Relaxed structures from a DFT study of an adlayer of CH3O on Al-terminated RuAl(100)

They can include metastable forms and reference structures, such as a clean host or a free molecule. Learned potentials proposed many of the starting structures, and made any amorphous part.

A slab (Al48C14H42O14Ru36), relaxed in rev-vdW-DF2 with the first 48 atoms held:
154
Lattice="10.7907 0 0 -4.1503 9.9606 0 0 0 27.5" pbc="T T F"
Al 0 0 6
Al 4.15 0.83 6
Al 8.3 1.66 6
Al 1.66 2.49 6
Al 5.81 3.32 6
Al -0.83 4.15 6
Al 3.32 4.98 6
Al 7.471 5.81 6
Al 0.83 6.64 6
Al 4.98 7.471 6
Al -1.66 8.3 6
Al 2.49 9.131 6
Ru 2.075 0.415 7.496
Ru 6.225 1.245 7.496
Ru -0.415 2.075 7.496
Ru 3.735 2.905 7.496
Ru 7.886 3.735 7.496
Ru 1.245 4.565 7.496
Ru 5.395 5.395 7.496
Ru -1.245 6.225 7.496
Ru 2.905 7.056 7.496
Ru 7.055 7.886 7.496
Ru 0.415 8.716 7.496
Ru 4.565 9.546 7.496
Al 0 0 8.993
Al 4.15 0.83 8.993
Al 8.3 1.66 8.993
Al 1.66 2.49 8.993
Al 5.81 3.32 8.993
Al -0.83 4.15 8.993
Al 3.32 4.98 8.993
Al 7.471 5.81 8.993
Al 0.83 6.64 8.993
Al 4.98 7.471 8.993
Al -1.66 8.3 8.993
Al 2.49 9.131 8.993
Ru 2.075 0.415 10.489
Ru 6.225 1.245 10.489
Ru -0.415 2.075 10.489
Ru 3.735 2.905 10.489
Ru 7.886 3.735 10.489
Ru 1.245 4.565 10.489
Ru 5.395 5.395 10.489
Ru -1.245 6.225 10.489
Ru 2.905 7.056 10.489
Ru 7.055 7.886 10.489
Ru 0.415 8.716 10.489
Ru 4.565 9.546 10.489
Al 5.843 3.315 11.947
Al 3.27 5.037 11.94
Al 4.178 0.84 11.987
Al 8.364 1.577 11.987
Al 1.629 2.504 11.959
Al -0.822 4.129 11.985
Al 7.432 5.82 11.992
Al 0.827 6.652 11.974
Al 4.987 7.488 11.997
Al -1.674 8.301 11.966
Al 2.551 9.129 12.009
Al 6.608 9.946 11.991
Ru 2.073 0.416 13.364
Ru 3.747 3.005 13.378
Ru 7.939 3.621 13.431
Ru 5.284 5.373 13.44
Ru 6.296 1.237 13.473
Ru 1.231 4.581 13.457
Ru -1.286 6.302 13.454
Ru 2.871 7.064 13.538
Ru 0.438 8.724 13.47
Ru -0.383 1.991 13.565
Ru 7.038 7.951 13.613
Ru 4.668 9.435 13.671
Al 7.428 5.656 14.738
Al -0.846 4.279 14.846
Al 4.251 1.023 14.885
Al 1.772 2.514 14.866
Al 5.881 3.349 14.903
Al 8.306 1.499 15
Al 2.454 9.153 15.026
Al 0.631 6.689 15.102
Al 2.988 4.959 15.246
Al 4.802 7.357 15.22
Al -1.454 8.562 15.183
O 0.434 1.433 15.847
O 3.184 0.21 16.134
O 4.947 2.345 16.14
O 6.834 4.495 16.14
O -3.149 8.499 16.076
O 4.38 5.733 16.218
O 2.596 3.412 16.376
O 1.708 5.851 16.351
O -1.012 4.944 16.502
O -0.459 7.6 16.455
Al 6.142 9.756 16.511
H 0.63 3.347 16.64
H -0.989 2.7 16.663
H -2.319 6.678 16.679
H 6.681 6.762 16.715
C 0.054 2.44 16.798
O 2.018 9.293 16.754
O 8.723 0.992 16.869
C 7.603 7.319 16.894
O 5.106 8.23 16.978
H 6.566 1.702 17.201
C 5.5 1.867 17.342
H 8.213 3.503 17.295
H 3.117 6.998 17.308
C 2.693 0.54 17.428
H 2.074 1.419 17.37
H 4.859 4.171 17.445
C 7.4 4.214 17.407
C 2.1 6.65 17.444
H 1.483 7.518 17.44
C 4.773 5.249 17.5
H 5.049 0.912 17.561
H 0.218 2.052 17.803
C 2.58 3.462 17.81
C -0.655 4.871 17.846
H 5.722 5.678 17.798
H -2.094 9.7 17.773
H 7.789 5.13 17.861
C -0.441 7.904 17.855
H 0.415 5.054 17.995
H 7.614 7.606 17.952
H 0.133 8.816 18.033
H 3.496 0.716 18.15
H 6.66 3.802 18.097
C 2.479 9.327 18.07
H 3.552 9.381 18.09
C 8.607 1.433 18.243
H 5.325 2.552 18.189
H 1.713 2.962 18.247
H 3.47 2.985 18.228
H 2.537 4.491 18.15
H -1.453 8.056 18.236
O -4.031 9.893 18.187
H -0.885 3.899 18.316
H 4.04 5.503 18.271
H -1.217 5.609 18.44
H 1.998 6.124 18.412
H -0.007 7.097 18.441
C 5.077 7.91 18.392
H 7.602 1.778 18.479
H 9.297 2.246 18.487
H 6.236 0.224 18.641
H 4.188 7.334 18.643
H 5.964 7.35 18.714
H 2.176 8.453 18.672
H 8.844 0.616 18.923
H 5.06 8.82 18.988
C 0.427 0.276 19.477
H 1.503 0.112 19.711
H 0.219 1.345 19.719
H 6.494 9.636 20.223

A slab (Al48C14H42O14Ru36), relaxed in rev-vdW-DF2 with the first 48 atoms held:
154
Lattice="10.7907 0 0 -4.1503 9.9606 0 0 0 27.5" pbc="T T F"
Al 0 0 6
Al 4.15 0.83 6
Al 8.3 1.66 6
Al 1.66 2.49 6
Al 5.81 3.32 6
Al -0.83 4.15 6
Al 3.32 4.98 6
Al 7.471 5.81 6
Al 0.83 6.64 6
Al 4.98 7.471 6
Al -1.66 8.3 6
Al 2.49 9.131 6
Ru 2.075 0.415 7.496
Ru 6.225 1.245 7.496
Ru -0.415 2.075 7.496
Ru 3.735 2.905 7.496
Ru 7.886 3.735 7.496
Ru 1.245 4.565 7.496
Ru 5.395 5.395 7.496
Ru -1.245 6.225 7.496
Ru 2.905 7.056 7.496
Ru 7.055 7.886 7.496
Ru 0.415 8.716 7.496
Ru 4.565 9.546 7.496
Al 0 0 8.993
Al 4.15 0.83 8.993
Al 8.3 1.66 8.993
Al 1.66 2.49 8.993
Al 5.81 3.32 8.993
Al -0.83 4.15 8.993
Al 3.32 4.98 8.993
Al 7.471 5.81 8.993
Al 0.83 6.64 8.993
Al 4.98 7.471 8.993
Al -1.66 8.3 8.993
Al 2.49 9.131 8.993
Ru 2.075 0.415 10.489
Ru 6.225 1.245 10.489
Ru -0.415 2.075 10.489
Ru 3.735 2.905 10.489
Ru 7.886 3.735 10.489
Ru 1.245 4.565 10.489
Ru 5.395 5.395 10.489
Ru -1.245 6.225 10.489
Ru 2.905 7.056 10.489
Ru 7.055 7.886 10.489
Ru 0.415 8.716 10.489
Ru 4.565 9.546 10.489
Al 5.807 3.337 11.94
Al 3.287 5.011 11.948
Al 4.149 0.833 11.982
Al 8.37 1.602 11.981
Al 1.629 2.48 11.971
Al -0.849 4.109 11.995
Al 7.45 5.818 11.984
Al 0.832 6.623 11.965
Al 5.002 7.527 12.029
Al -1.661 8.307 11.958
Al 2.575 9.155 12.012
Al 6.613 9.942 11.993
Ru 2.057 0.409 13.395
Ru 6.261 1.306 13.433
Ru 3.743 2.956 13.423
Ru 1.222 4.527 13.436
Ru 5.333 5.383 13.437
Ru -1.263 6.281 13.447
Ru 0.459 8.717 13.432
Ru 7.86 3.606 13.456
Ru 2.864 7.055 13.501
Ru -0.383 1.994 13.586
Ru 7.124 7.923 13.571
Ru 4.679 9.581 13.717
Al -0.872 4.252 14.833
Al 7.45 5.64 14.763
Al 4.233 0.95 14.918
Al 4.877 7.394 14.927
Al 2.487 9.142 14.912
Al 1.824 2.51 15.009
Al 3.144 4.973 15.035
Al 8.155 1.594 15.135
Al 0.709 6.588 15.053
Al 5.619 3.588 15.249
Al -1.321 8.472 15.156
O 0.312 1.366 15.678
O -3.044 8.372 15.942
O 5.228 2.012 16.12
Al 6.201 9.519 16.086
O 3.146 0.098 16.164
O 6.954 4.541 16.229
O 1.817 5.621 16.224
O 4.417 4.656 16.322
O -0.264 7.532 16.431
H 9.623 2.558 16.545
O -0.954 4.935 16.479
H 0.452 3.241 16.569
O 2.075 9.275 16.624
C -0.117 2.32 16.672
O 2.487 2.865 16.664
H -2.177 6.622 16.683
O 5.142 7.918 16.732
H 6.817 6.713 16.76
O 7.971 1.67 16.919
C 7.746 7.271 16.87
H 3.424 6.664 16.965
H 1.899 7.478 17.05
C 2.37 6.517 17.174
C 2.522 0.264 17.44
H 1.723 0.981 17.358
C 5.124 1.709 17.506
H 8.375 3.896 17.541
H 5.057 0.631 17.594
C 7.411 4.367 17.56
H 0.026 1.892 17.656
C 4.615 4.744 17.725
H 3.802 9.46 17.689
C -0.565 4.926 17.818
C -0.142 7.837 17.825
H -2.059 9.282 17.753
C 2.744 9.293 17.845
O 6.381 9.879 17.819
H 4.222 2.155 17.904
H 0.457 5.287 17.934
H 5.429 5.43 17.93
H -3 7.656 17.897
H 6.004 2.061 18.033
C 2.2 3.181 17.999
H 0.256 8.845 17.956
H 6.729 3.742 18.13
H 4.878 3.779 18.144
H 1.907 4.229 18.108
H 7.492 5.334 18.082
C 5.107 7.648 18.148
H 3.228 0.584 18.208
H 3.727 5.086 18.247
H 2.233 6.142 18.203
C 8.327 1.737 18.272
H -0.597 3.926 18.285
H 0.518 7.141 18.337
H -1.113 7.761 18.326
H -1.226 5.568 18.424
H 4.266 7.018 18.418
H 2.615 8.353 18.409
H 6.515 0.115 18.514
H 9.105 2.483 18.491
H 1.396 2.584 18.454
H 6.025 7.164 18.504
H 8.708 0.787 18.645
H 3.066 3.017 18.659
H 5 8.577 18.698
H 7.468 2.015 18.909
C -3.987 9.905 19.13
H 0.884 0.763 19.338
H -3.487 8.963 19.449
H 10.109 0.095 19.837

A slab (Al48C15H45O15Ru36), relaxed in rev-vdW-DF2 with the first 48 atoms held:
159
Lattice="10.7907 0 0 -4.1503 9.9606 0 0 0 27.5" pbc="T T F"
Al 0 0 6
Al 4.15 0.83 6
Al 8.3 1.66 6
Al 1.66 2.49 6
Al 5.81 3.32 6
Al -0.83 4.15 6
Al 3.32 4.98 6
Al 7.471 5.81 6
Al 0.83 6.64 6
Al 4.98 7.471 6
Al -1.66 8.3 6
Al 2.49 9.131 6
Ru 2.075 0.415 7.496
Ru 6.225 1.245 7.496
Ru -0.415 2.075 7.496
Ru 3.735 2.905 7.496
Ru 7.886 3.735 7.496
Ru 1.245 4.565 7.496
Ru 5.395 5.395 7.496
Ru -1.245 6.225 7.496
Ru 2.905 7.056 7.496
Ru 7.055 7.886 7.496
Ru 0.415 8.716 7.496
Ru 4.565 9.546 7.496
Al 0 0 8.993
Al 4.15 0.83 8.993
Al 8.3 1.66 8.993
Al 1.66 2.49 8.993
Al 5.81 3.32 8.993
Al -0.83 4.15 8.993
Al 3.32 4.98 8.993
Al 7.471 5.81 8.993
Al 0.83 6.64 8.993
Al 4.98 7.471 8.993
Al -1.66 8.3 8.993
Al 2.49 9.131 8.993
Ru 2.075 0.415 10.489
Ru 6.225 1.245 10.489
Ru -0.415 2.075 10.489
Ru 3.735 2.905 10.489
Ru 7.886 3.735 10.489
Ru 1.245 4.565 10.489
Ru 5.395 5.395 10.489
Ru -1.245 6.225 10.489
Ru 2.905 7.056 10.489
Ru 7.055 7.886 10.489
Ru 0.415 8.716 10.489
Ru 4.565 9.546 10.489
Al 8.38 1.614 11.903
Al 1.691 2.444 11.908
Al 5.771 3.316 11.913
Al 3.254 5.084 11.869
Al 2.445 9.148 11.931
Al 4.167 0.883 11.999
Al -0.844 4.197 11.976
Al 7.44 5.765 12.015
Al 0.837 6.607 12.029
Al 5.049 7.439 11.965
Al -1.685 8.353 12.038
Al 6.639 9.891 12
Ru -0.348 2.079 13.4
Ru 4.451 9.492 13.432
Ru 6.423 1.332 13.494
Ru 3.634 3.221 13.464
Ru 7.785 3.529 13.475
Ru 5.196 5.283 13.503
Ru 3.048 7.168 13.5
Ru 0.455 8.764 13.501
Ru 2.053 0.486 13.586
Ru 1.361 4.334 13.586
Ru -1.297 6.276 13.562
Ru 7.056 7.784 13.552
Al 4.282 1.091 14.718
Al -0.957 4.141 14.705
Al 10.698 0.017 14.812
Al 0.968 6.628 14.785
Al 7.2 5.378 14.922
Al 2.392 9.185 15.04
Al -1.399 8.432 15.055
Al 8.486 1.607 15.171
Al 4.666 7.085 15.393
O 6.236 8.184 15.578
Al 1.304 4.189 16.099
O 9.83 0.758 16.259
O 4.665 1.863 16.393
O -0.515 4.076 16.494
O 1.401 5.99 16.466
H -2.998 7.218 16.555
H 3.649 4.293 16.697
O 6.504 4.647 16.713
C 7.098 8.057 16.702
O 7.778 2.214 16.834
O -0.946 8.279 16.789
H -3.111 8.985 16.786
O 2.478 9.176 16.78
H -0.86 6.096 16.95
H 2.693 1.464 16.969
Al 6.101 2.858 16.967
O 4.501 6.809 17.125
H 5.039 8.958 17.134
H 8.571 4.991 17.166
H 3.889 0.184 17.309
C 3.708 1.255 17.33
C -1.145 5.1 17.299
C 9.431 0.011 17.423
H 6.532 7.942 17.62
O 1.946 3.587 17.703
C 3.276 4.196 17.733
H 8.513 0.406 17.827
C 1.38 6.593 17.768
H 0.59 7.336 17.777
H 9.566 2.317 17.924
H 2.334 7.08 17.931
H 6.834 6.27 17.987
C 2.09 9.626 18.041
H 5.933 0.712 18.062
C 8.501 2.47 18.087
C 6.535 5.233 18.052
C -1.402 8.372 18.121
H 10.23 0.074 18.167
H 3.201 5.186 18.17
H 3.854 1.648 18.339
H 3.949 3.585 18.332
H -0.874 4.935 18.347
H -1.991 9.285 18.316
H 8.35 3.497 18.401
H -2.002 7.489 18.42
H 5.552 5.161 18.51
H 1.186 5.83 18.535
C 4.454 7.226 18.458
H 1.262 9.031 18.456
H 3.837 8.117 18.594
O 5.776 2.717 18.654
H 7.249 4.718 18.702
H -0.55 8.405 18.823
H 2.916 9.551 18.774
H 8.127 1.819 18.883
H 5.449 7.471 18.884
H 4.044 6.441 19.122
O 1.081 1.27 19.192
Al 1.375 2.985 19.375
O -0.083 3.776 19.913
C 5.95 2.915 20.02
H -3.639 9.423 20.033
C 0.607 0.532 20.302
H 7.007 3.111 20.29
O 2.728 3.426 20.376
H 5.338 3.76 20.383
H -0.807 5.659 20.414
H 10.402 0.881 20.64
H 5.624 2.018 20.58
C -0.207 4.828 20.84
H 0.77 5.249 21.144
H 1.295 0.585 21.168
C 2.859 3.156 21.75
H -0.727 4.484 21.753
H 3.31 2.161 21.929
H 3.519 3.906 22.223
H 1.892 3.184 22.291

A slab (Al48C15H45O15Ru36), relaxed in rev-vdW-DF2 with the first 48 atoms held:
159
Lattice="10.7907 0 0 -4.1503 9.9606 0 0 0 27.5" pbc="T T F"
Al 0 0 6
Al 4.15 0.83 6
Al 8.3 1.66 6
Al 1.66 2.49 6
Al 5.81 3.32 6
Al -0.83 4.15 6
Al 3.32 4.98 6
Al 7.471 5.81 6
Al 0.83 6.64 6
Al 4.98 7.471 6
Al -1.66 8.3 6
Al 2.49 9.131 6
Ru 2.075 0.415 7.496
Ru 6.225 1.245 7.496
Ru -0.415 2.075 7.496
Ru 3.735 2.905 7.496
Ru 7.886 3.735 7.496
Ru 1.245 4.565 7.496
Ru 5.395 5.395 7.496
Ru -1.245 6.225 7.496
Ru 2.905 7.056 7.496
Ru 7.055 7.886 7.496
Ru 0.415 8.716 7.496
Ru 4.565 9.546 7.496
Al 0 0 8.993
Al 4.15 0.83 8.993
Al 8.3 1.66 8.993
Al 1.66 2.49 8.993
Al 5.81 3.32 8.993
Al -0.83 4.15 8.993
Al 3.32 4.98 8.993
Al 7.471 5.81 8.993
Al 0.83 6.64 8.993
Al 4.98 7.471 8.993
Al -1.66 8.3 8.993
Al 2.49 9.131 8.993
Ru 2.075 0.415 10.489
Ru 6.225 1.245 10.489
Ru -0.415 2.075 10.489
Ru 3.735 2.905 10.489
Ru 7.886 3.735 10.489
Ru 1.245 4.565 10.489
Ru 5.395 5.395 10.489
Ru -1.245 6.225 10.489
Ru 2.905 7.056 10.489
Ru 7.055 7.886 10.489
Ru 0.415 8.716 10.489
Ru 4.565 9.546 10.489
Al 1.652 2.474 11.928
Al 3.276 4.97 11.932
Al -1.681 8.317 11.926
Al 4.169 0.83 12.003
Al 8.368 1.637 11.983
Al 5.794 3.303 11.963
Al -0.835 4.146 12.022
Al 7.489 5.817 11.986
Al 0.828 6.597 11.957
Al 5.085 7.541 11.993
Al 2.469 9.188 11.986
Al 6.597 9.94 11.974
Ru 2.974 7.1 13.336
Ru 1.999 0.432 13.404
Ru 5.347 5.376 13.378
Ru 6.293 1.295 13.484
Ru -0.289 2.031 13.537
Ru 3.678 2.923 13.476
Ru 7.872 3.635 13.475
Ru 1.26 4.434 13.541
Ru -1.261 6.301 13.507
Ru 0.249 8.675 13.527
Ru 4.565 9.57 13.543
Ru 7.226 7.997 13.684
Al 0.959 6.562 14.727
Al 7.402 5.638 14.8
Al 2.262 9.05 14.824
Al 4.198 0.977 14.934
Al 5.017 7.362 14.855
Al -0.837 4.311 14.979
Al 3.243 5.189 14.972
Al 8.274 1.969 15.222
Al 5.624 3.551 15.212
Al 1.949 2.732 15.416
O 9.091 0.259 15.603
O 0.664 1.404 15.804
O -2.554 8.279 15.842
Al -3.988 9.574 15.785
O 5.394 1.919 16.097
O 2.159 6.272 16.131
Al -0.58 8.466 16.054
O 4.219 4.317 16.219
O 6.746 4.684 16.252
O 3.236 0.269 16.398
H 3.803 8.703 16.425
H 7.224 0.402 16.483
H 6.799 6.955 16.538
O 1.392 8.868 16.506
H -2.245 6.368 16.6
O 4.879 7.183 16.633
C 3.991 9.767 16.569
O -0.877 4.792 16.705
C -2.946 7.211 16.728
H 0.023 3.04 16.888
H 9.779 1.628 16.99
C 0.004 1.962 16.976
O 7.99 2.344 16.991
O 2.261 3.059 17.207
H 1.426 4.825 17.333
C 1.549 5.896 17.365
H 0.594 6.402 17.447
C 5.171 1.826 17.505
O 6.555 9.404 17.536
C 4.306 4.684 17.583
C 7.099 4.683 17.628
H 4.41 9.91 17.558
H 4.153 2.145 17.709
H 8.099 4.324 17.698
H 5.135 5.35 17.702
O -0.68 7.712 17.662
C 2.757 0.312 17.75
H 5.293 0.796 17.821
H -2.889 7.523 17.771
H 2.648 7.896 17.833
C 1.918 8.699 17.822
H 2.221 1.232 17.885
H 0.498 1.639 17.878
H 3.408 5.193 17.878
H -2.067 9.439 17.901
H 5.882 2.449 18.036
C 4.877 7.392 18.02
C -0.825 4.605 18.098
H 7.013 5.684 18.067
H 4.437 3.826 18.234
H 6.456 4.028 18.208
H 2.156 6.191 18.231
H 2.411 9.603 18.197
C 8.078 1.985 18.338
H 4.667 8.422 18.298
H -1.148 3.604 18.402
H 3.577 0.246 18.475
H 0.178 4.732 18.515
H 4.117 6.781 18.525
H 5.847 7.138 18.474
H 1.117 8.459 18.518
H 7.406 1.157 18.622
C 2.147 3.141 18.601
H -1.461 5.334 18.612
H 9.091 1.672 18.654
C 6.669 9.521 18.904
H 1.199 2.732 19.002
H 7.803 2.829 18.997
H 2.203 4.176 18.973
C -0.831 7.614 19.029
H 2.961 2.595 19.116
H 0.661 0.412 19.229
H -1.821 7.193 19.318
H 7.117 8.618 19.373
H 5.685 9.671 19.398
H -0.067 6.945 19.476
H -0.751 8.589 19.552

A slab (Al48C15H45O15Ru36), relaxed in rev-vdW-DF2 with the first 48 atoms held:
159
Lattice="10.7907 0 0 -4.1503 9.9606 0 0 0 27.5" pbc="T T F"
Al 0 0 6
Al 4.15 0.83 6
Al 8.3 1.66 6
Al 1.66 2.49 6
Al 5.81 3.32 6
Al -0.83 4.15 6
Al 3.32 4.98 6
Al 7.471 5.81 6
Al 0.83 6.64 6
Al 4.98 7.471 6
Al -1.66 8.3 6
Al 2.49 9.131 6
Ru 2.075 0.415 7.496
Ru 6.225 1.245 7.496
Ru -0.415 2.075 7.496
Ru 3.735 2.905 7.496
Ru 7.886 3.735 7.496
Ru 1.245 4.565 7.496
Ru 5.395 5.395 7.496
Ru -1.245 6.225 7.496
Ru 2.905 7.056 7.496
Ru 7.055 7.886 7.496
Ru 0.415 8.716 7.496
Ru 4.565 9.546 7.496
Al 0 0 8.993
Al 4.15 0.83 8.993
Al 8.3 1.66 8.993
Al 1.66 2.49 8.993
Al 5.81 3.32 8.993
Al -0.83 4.15 8.993
Al 3.32 4.98 8.993
Al 7.471 5.81 8.993
Al 0.83 6.64 8.993
Al 4.98 7.471 8.993
Al -1.66 8.3 8.993
Al 2.49 9.131 8.993
Ru 2.075 0.415 10.489
Ru 6.225 1.245 10.489
Ru -0.415 2.075 10.489
Ru 3.735 2.905 10.489
Ru 7.886 3.735 10.489
Ru 1.245 4.565 10.489
Ru 5.395 5.395 10.489
Ru -1.245 6.225 10.489
Ru 2.905 7.056 10.489
Ru 7.055 7.886 10.489
Ru 0.415 8.716 10.489
Ru 4.565 9.546 10.489
Al 5.819 3.341 11.902
Al 3.297 4.999 11.908
Al -1.661 8.289 11.9
Al 4.165 0.848 12.004
Al 8.346 1.638 11.952
Al 1.656 2.493 11.993
Al -0.841 4.134 12.01
Al 7.435 5.81 12.006
Al 0.827 6.639 11.965
Al 4.999 7.486 12.041
Al 2.524 9.13 11.963
Al 6.619 9.942 11.958
Ru 2.061 0.353 13.378
Ru 6.276 1.358 13.452
Ru -0.405 1.981 13.527
Ru 3.802 3.014 13.472
Ru 7.835 3.651 13.475
Ru 1.274 4.587 13.463
Ru 5.284 5.291 13.525
Ru -1.262 6.328 13.487
Ru 2.881 6.953 13.533
Ru 0.348 8.69 13.463
Ru 4.637 9.58 13.538
Ru 7.159 7.958 13.559
Al 2.396 9.132 14.559
Al -0.868 4.207 14.769
Al 7.471 5.704 14.798
Al 1.732 2.421 14.854
Al 5.023 7.352 14.893
Al 4.294 1.08 14.997
Al 8.17 1.851 15.164
Al 0.516 6.468 15.324
Al -1.228 8.62 15.343
Al 3.096 4.785 15.367
Al 5.724 3.711 15.514
O 0.405 1.271 15.8
O 8.797 0.186 15.89
O -2.894 8.47 16.137
O 3.28 0.241 16.295
O 5.189 2.123 16.323
O 1.986 5.976 16.312
H 3.316 8.61 16.276
H 6.774 0.341 16.383
O 2.384 3.277 16.393
O 7.008 4.824 16.397
O -0.546 5.079 16.389
Al 6.374 9.535 16.405
H 0.405 3.193 16.552
O 4.491 4.757 16.612
O -0.133 7.712 16.589
C 3.489 9.647 16.593
H 9.658 2.384 16.701
C -0.061 2.241 16.769
O 5.376 7.915 16.754
O 7.834 2.273 16.904
H -2.017 6.729 16.859
H 7.001 6.856 17.026
H 3.591 6.902 17.081
C -2.854 7.39 17.095
C 2.538 6.82 17.303
H 2.088 7.807 17.31
C 2.737 0.425 17.608
H 2.172 1.346 17.642
H 8.545 4.213 17.594
C 5.322 1.774 17.71
C 7.565 4.64 17.692
H 3.534 9.604 17.695
H 0.193 1.908 17.77
C 2.34 3.457 17.811
C -0.331 4.995 17.796
H -2.111 9.588 17.82
H 5.587 0.719 17.853
H 2.294 4.518 18.039
C 4.75 4.877 18.013
H 0.692 5.281 18.029
C 0.032 7.964 18.004
H 9.071 1.121 18.149
H -2.742 7.798 18.109
O 6.641 9.872 18.092
C 8.263 1.854 18.195
H 4.397 1.961 18.248
H 6.103 2.371 18.16
H -0.497 3.984 18.189
H 5.59 5.546 18.167
H 7.615 5.588 18.248
C 5.161 7.837 18.205
H 0.677 8.835 18.189
H 1.47 2.994 18.278
H 3.226 3.045 18.286
H 6.965 3.957 18.289
H -1.006 5.672 18.334
H 2.395 6.412 18.318
H 3.512 0.42 18.373
H 4.992 3.913 18.462
H 0.509 7.123 18.498
H 4.444 7.076 18.469
H -0.937 8.107 18.486
H 3.898 5.277 18.564
H 4.768 8.774 18.6
H 6.104 7.605 18.711
H 7.468 1.375 18.785
H 8.645 2.713 18.781
O 2.5 9.339 19.267
C 0.133 0.167 19.439
H -0.037 1.24 19.683
H -3.001 9.875 19.807
H 6.047 9.552 20.05
H 1.62 7.836 20.424
C 2.501 8.537 20.374
H 3.406 7.87 20.457
H 2.47 9.104 21.338

A slab (Al48C16H48O16Ru36), relaxed in rev-vdW-DF2 with the first 48 atoms held:
164
Lattice="10.7907 0 0 -4.1503 9.9606 0 0 0 27.5" pbc="T T F"
Al 0 0 6
Al 4.15 0.83 6
Al 8.3 1.66 6
Al 1.66 2.49 6
Al 5.81 3.32 6
Al -0.83 4.15 6
Al 3.32 4.98 6
Al 7.471 5.81 6
Al 0.83 6.64 6
Al 4.98 7.471 6
Al -1.66 8.3 6
Al 2.49 9.131 6
Ru 2.075 0.415 7.496
Ru 6.225 1.245 7.496
Ru -0.415 2.075 7.496
Ru 3.735 2.905 7.496
Ru 7.886 3.735 7.496
Ru 1.245 4.565 7.496
Ru 5.395 5.395 7.496
Ru -1.245 6.225 7.496
Ru 2.905 7.056 7.496
Ru 7.055 7.886 7.496
Ru 0.415 8.716 7.496
Ru 4.565 9.546 7.496
Al 0 0 8.993
Al 4.15 0.83 8.993
Al 8.3 1.66 8.993
Al 1.66 2.49 8.993
Al 5.81 3.32 8.993
Al -0.83 4.15 8.993
Al 3.32 4.98 8.993
Al 7.471 5.81 8.993
Al 0.83 6.64 8.993
Al 4.98 7.471 8.993
Al -1.66 8.3 8.993
Al 2.49 9.131 8.993
Ru 2.075 0.415 10.489
Ru 6.225 1.245 10.489
Ru -0.415 2.075 10.489
Ru 3.735 2.905 10.489
Ru 7.886 3.735 10.489
Ru 1.245 4.565 10.489
Ru 5.395 5.395 10.489
Ru -1.245 6.225 10.489
Ru 2.905 7.056 10.489
Ru 7.055 7.886 10.489
Ru 0.415 8.716 10.489
Ru 4.565 9.546 10.489
Al 10.772 0.012 11.917
Al 8.345 1.622 11.94
Al 1.764 2.514 11.9
Al -0.867 4.145 11.851
Al 4.945 7.499 11.934
Al 4.13 0.778 11.988
Al 5.829 3.351 11.982
Al 3.228 4.942 11.96
Al 7.445 5.887 11.98
Al 0.856 6.661 12.002
Al 2.517 9.077 12.049
Al -1.647 8.276 12.051
Ru 1.956 0.47 13.443
Ru 6.242 1.256 13.415
Ru -0.173 2.171 13.411
Ru 7.974 3.796 13.404
Ru 5.267 5.467 13.377
Ru 3.792 2.945 13.503
Ru 0.984 4.491 13.472
Ru 2.953 6.91 13.5
Ru -1.215 6.105 13.56
Ru 6.968 7.98 13.554
Ru 4.703 9.483 13.592
Ru 0.446 8.629 13.684
Al 8.429 1.678 14.565
Al 4.087 0.864 14.728
Al 7.364 5.883 14.8
Al 5.896 3.488 14.876
Al -1.721 8.356 14.912
Al 2.571 9.202 14.918
Al 0.822 6.421 15.178
H 0.588 1.932 15.276
Al 2.684 4.16 15.302
O 2.736 6.027 15.627
Al 6.161 9.088 15.684
O 6.116 2.301 16.195
O 6.639 4.983 16.216
H 4.705 6.331 16.187
C 0.287 1.804 16.354
H 3.657 7.726 16.357
H 7.944 1.338 16.523
C 3.705 6.652 16.489
H -0.719 2.184 16.561
O 0.449 0.443 16.717
H -1.688 6.443 16.676
O 2.517 9.441 16.658
H 7.953 3.121 16.801
H 4.615 4.53 16.819
O -1.912 8.521 16.789
C 7.33 2.218 16.872
H 0.979 2.46 16.887
O 2.719 3.729 17.178
O 0.479 6.028 17.2
H 7.495 7.058 17.187
H 1.378 7.921 17.193
O 5.768 8.19 17.164
C -2.218 7.196 17.279
H 3.5 6.404 17.539
H 0.32 9.654 17.488
C 4.062 4.033 17.618
C 6.753 4.994 17.642
O 3.055 1.189 17.694
H 5.123 1.315 17.667
H 4.609 3.112 17.847
H 7.164 1.978 17.931
H 7.806 5.042 17.945
C 0.918 7.229 17.907
C 3.087 9.43 17.923
H 4.068 9.931 17.948
C 4.347 0.636 18.026
Al -2.405 9.938 18.015
H 6.346 4.064 18.051
H 6.192 5.84 18.066
O -1.129 3.72 18.156
H -1.906 7.112 18.323
H 3.247 8.408 18.298
H 0.067 7.722 18.392
H 4.043 4.7 18.494
C 5.886 8.368 18.546
Al -0.049 4.99 18.617
H 1.663 6.965 18.677
H 2.434 9.941 18.656
Al 2.38 2.694 18.759
H 5.875 9.436 18.845
H 9.253 1.867 18.993
H 6.811 7.92 18.95
H 4.439 0.476 19.107
O 1.067 1.478 19.129
H 5.044 7.887 19.083
C 9.117 2.942 19.203
H 8.036 3.138 19.322
O 1.431 4.249 19.409
O -1.979 8.963 19.407
H 5.563 2.546 19.903
O -0.732 5.947 19.891
O 3.485 2.564 20.091
H -1.21 3.154 20.181
H 8.208 5.06 20.348
H 2.887 5.391 20.404
H -0.256 0.718 20.546
C 0.652 1.337 20.494
C 4.745 2.935 20.547
H -2.493 6.829 20.522
H 4.877 4.037 20.606
C 1.934 4.879 20.617
C -1.919 5.894 20.641
H -0.353 8.412 20.555
C -1.222 9.097 20.58
H 3.301 0.164 20.744
H 0.427 2.326 20.916
H 1.194 5.609 20.967
H 1.435 0.876 21.104
H 2.115 4.115 21.383
H -1.823 8.817 21.468
H 4.915 2.533 21.562
H -1.69 5.771 21.717
